Relaxed structures from a DFT study of N on O's site in amorphous In-Zn oxide (In:Zn = 1:3)

They can include metastable forms and reference structures, such as a clean host or a free molecule. Learned potentials proposed many of the starting structures, and made any amorphous part.

A periodic cell (In18NO80Zn54, charge -1), relaxed in HSE06:
153
Lattice="12.4634 0 0 0 12.4634 0 0 0 12.4634" pbc="T T T"
Zn 7.535 10.883 0.004
O 10.45 3.452 0.109
O 10.567 6.963 0.137
O 3.317 3.685 0.34
Zn 7.632 7.639 0.358
Zn 4.278 2.049 0.831
Zn 7.269 4.803 0.791
Zn 11.125 5.075 0.859
Zn 4.081 5.39 0.931
In 10.551 9.047 0.948
O 6.166 11.823 0.988
O 0.689 1.971 1.085
Zn 2.866 8.168 1.204
O 4.819 8.788 1.214
Zn 0.745 10.441 1.246
Zn 9.991 12.109 1.223
Zn 9.012 2.773 1.308
Zn 1.604 3.907 1.271
O 0.126 8.455 1.371
O 8.953 10.373 1.373
In 4.308 10.982 1.369
O 3.234 0.466 1.541
O 2.572 6.368 1.723
O 2.463 9.972 1.896
Zn 6.722 0.898 1.982
O 8.76 0.993 2.016
O 5.664 2.471 2.002
O 5.721 5.626 1.955
O 11.572 11.142 1.974
O 8.572 4.424 2.217
O 7.821 7.605 2.275
O 11.36 5.713 2.708
In 5.741 7.635 2.8
O 10.201 8.295 2.928
Zn 0.34 1.71 2.997
In 9.266 6.199 2.958
Zn 5.558 4.041 3.072
O 1.337 3.43 3.218
In 12.174 7.75 3.414
In 8.549 9.495 3.424
Zn 3.066 0.507 3.584
Zn 2.942 6.401 3.632
O 6.494 9.534 3.648
O 4.084 11.293 3.615
O 11.05 1.133 3.873
Zn 0.201 4.805 3.933
O 6.75 0.58 4.03
O 3.859 8.171 4.034
In 11.637 11.489 4.02
In 8.852 0.733 4.106
O 3.898 4.784 4.066
In 2.624 9.849 4.064
O 1.166 0.295 4.159
O 0.481 9.653 4.187
Zn 5.906 11.327 4.26
O 1.171 6.521 4.377
O 9.384 11.202 4.461
Zn 2.758 3.35 4.694
O 6.245 3.725 4.877
O 6.09 6.953 4.872
O 8.795 5.636 4.95
O 3.708 1.608 5.135
Zn 5.739 1.851 5.133
O 11.346 7.281 5.348
Zn 5.447 8.809 5.337
O 11.601 4.036 5.399
Zn 5.158 5.332 5.431
Zn 10.877 2.242 5.502
Zn 8.032 3.912 5.492
O 8.946 2.171 5.621
O 8.729 8.753 5.717
Zn 10.544 5.551 5.765
Zn 7.745 7.054 5.854
Zn 0.776 0.562 6.062
O 6.221 10.697 6.056
O 11.875 11.54 6.133
Zn 0.673 6.975 6.217
Zn 0.43 9.911 6.196
O 2.394 10.059 6.236
O 1.926 3.937 6.306
In 8.209 10.574 6.69
Zn 0.201 3.536 7.005
O 5.848 1.712 7.098
O 11.943 1.714 7.099
In 10.346 8.19 7.062
O 4.8 8.612 7.176
O 4.702 5.265 7.349
Zn 2.935 8.495 7.342
In 3.824 1.174 7.386
O 12.387 8.549 7.394
O 7.774 3.834 7.535
O 10.338 6.166 7.589
O 2.017 6.826 7.63
O 8.721 12.445 7.635
O 1.813 0.467 7.717
Zn 8.362 1.918 7.698
Zn 10.706 11.939 7.663
O 7.401 6.802 7.751
Zn 5.368 10.421 7.804
Zn 5.444 6.95 7.942
In 2.637 4.784 8.024
O 9.977 10.06 7.95
Zn 2.393 11.103 8.023
In 5.741 3.557 8.096
Zn 8.639 5.409 8.361
O 3.684 2.893 8.541
O 4.185 11.785 8.485
O 7.154 10.128 8.583
O 0.402 4.305 8.751
Zn 0.325 1.266 8.948
Zn 0.855 8.078 9.009
Zn 11.454 5.59 9.121
O 2.128 9.544 9.109
Zn 7.372 8.266 9.265
Zn 7.498 11.95 9.28
O 11.421 12.352 9.442
O 8.753 2.076 9.722
O 9.227 7.938 9.68
O 5.621 7.567 9.779
O 9.772 4.993 9.914
In 9.703 9.848 10.046
O 6.246 0.584 10.126
O 2.708 4.849 10.145
O 12.437 6.915 10.143
O 5.751 3.863 10.177
Zn 9.761 0.649 10.45
Zn 4.597 12.22 10.492
Zn 3.851 3.215 10.599
Zn 0.932 4.054 10.646
O 0.72 2.036 10.74
Zn 6.871 2.201 10.801
Zn 6.057 5.747 10.807
O 8.682 11.46 10.82
Zn 9.134 3.602 11.02
Zn 2.896 6.49 10.984
Zn 2.337 9.966 10.995
Zn 9.356 6.549 11.058
Zn 11.9 11.547 11.202
O 3.732 1.35 11.361
O 11.174 9.758 11.509
O 4.154 10.531 11.519
In 5.168 8.611 11.568
O 2.134 8.101 11.725
O 7.166 9.145 11.72
N 7.649 6.034 11.825
O 4.559 6.542 11.877
O 1.239 11.369 11.923
O 10.788 0.452 12.115
Zn 11.754 2.128 12.204
In 0.225 7.149 12.158
In 1.932 0.875 12.284
O 7.697 3.024 12.289
O 0.5 4.991 12.396
